Relaxed structures: F-43m ScNiBi(110) on F-43m HfPdSn(110)

1 cell of ScNiBi(110) on 1 of HfPdSn(110), with [1-10] along [1-10]; the film is strained by +1.7% and +1.7% in the plane and −1.0% along its normal. The learned potential PET-MAD placed the film on the substrate, for up to three pairs of terminations. DFT then relaxed up to 6 Å on each side of the interface, with the rest of the substrate held and the rest of the film rigid, and the same atoms of each slab alone.

The interface (11 Bi, 10 Hf, 11 Ni, 10 Pd, 11 Sc and 10 Sn atoms), relaxed in r2SCAN+rVV10:
63
Lattice="4.4555 0 0 0 6.301 0 0 0 57.6" pbc="T T F"
Sn 2.23 6.199 6.688
Pd 0.001 1.553 6.968
Hf 2.232 3.116 7
Hf 0.002 0.003 9.068
Sn 0 3.163 9.119
Pd 2.227 4.73 9.144
Sn 2.228 0 11.346
Pd 0 1.575 11.346
Hf 2.228 3.151 11.346
Hf 0 0 13.574
Sn 0 3.151 13.574
Pd 2.228 4.726 13.574
Sn 2.228 0 15.801
Pd 0 1.575 15.801
Hf 2.228 3.151 15.801
Hf 0 0 18.029
Sn 0 3.151 18.029
Pd 2.228 4.726 18.029
Sn 2.228 0 20.257
Pd 0 1.575 20.257
Hf 2.228 3.151 20.257
Sn 0 3.151 22.483
Pd 2.228 4.724 22.481
Hf 0 6.3 22.478
Sn 2.228 0.007 24.694
Pd 0 1.575 24.709
Hf 2.228 3.146 24.713
Hf 0 0.01 26.929
Pd 2.228 4.719 26.88
Sn 0 3.115 26.975
Ni 0 1.504 29.052
Sc 2.228 3.07 29.101
Bi 2.228 6.286 29.188
Bi 0 3.086 31.267
Ni 2.228 4.648 31.296
Sc 0 6.219 31.307
Ni 0 1.492 33.44
Sc 2.228 3.072 33.439
Bi 2.228 6.238 33.454
Bi 0 3.083 35.608
Ni 2.228 4.639 35.607
Sc 0.001 6.219 35.607
Ni 0 1.489 37.775
Sc 2.228 3.069 37.776
Bi 2.228 6.234 37.776
Bi 0 3.083 39.945
Ni 2.228 4.639 39.944
Sc 0.001 6.219 39.944
Ni 0 1.489 42.113
Sc 2.228 3.069 42.113
Bi 2.228 6.234 42.114
Bi 0 3.083 44.282
Ni 2.228 4.639 44.281
Sc 0.001 6.219 44.282
Ni 0.001 1.484 46.423
Sc 2.229 3.068 46.429
Bi 2.227 6.237 46.442
Bi 4.454 3.102 48.578
Ni 2.228 4.647 48.614
Sc 0.002 6.222 48.648
Ni 4.455 1.392 50.568
Sc 2.227 2.946 50.628
Bi 2.228 6.193 50.944

The strained slab of F-43m ScNiBi(110) alone (11 Bi, 11 Ni and 11 Sc atoms), relaxed in r2SCAN+rVV10:
33
Lattice="4.4555 0 0 0 6.301 0 0 0 35.84" pbc="T T F"
Bi 2.228 6.119 6.908
Ni 0 1.41 7.307
Sc 2.228 2.919 7.25
Sc 0.001 6.216 9.216
Bi 0.001 3.104 9.293
Ni 2.228 4.588 9.256
Ni 0.001 1.489 11.438
Sc 2.228 3.049 11.433
Bi 2.228 6.222 11.407
Bi 0 3.082 13.583
Ni 2.228 4.638 13.582
Sc 0.001 6.217 13.583
Ni 0.001 1.487 15.751
Sc 2.229 3.067 15.751
Bi 2.228 6.232 15.752
Bi 0 3.082 17.92
Ni 2.228 4.638 17.919
Sc 0.001 6.217 17.92
Ni 0.001 1.487 20.088
Sc 2.229 3.067 20.088
Bi 2.228 6.232 20.089
Bi 0 3.082 22.258
Ni 2.228 4.638 22.257
Sc 0.001 6.217 22.257
Ni 0.001 1.482 24.399
Sc 2.229 3.067 24.405
Bi 2.228 6.235 24.418
Bi 4.454 3.1 26.554
Ni 2.228 4.645 26.589
Sc 0.002 6.22 26.624
Ni 0 1.391 28.543
Sc 2.228 2.944 28.604
Bi 2.228 6.191 28.919
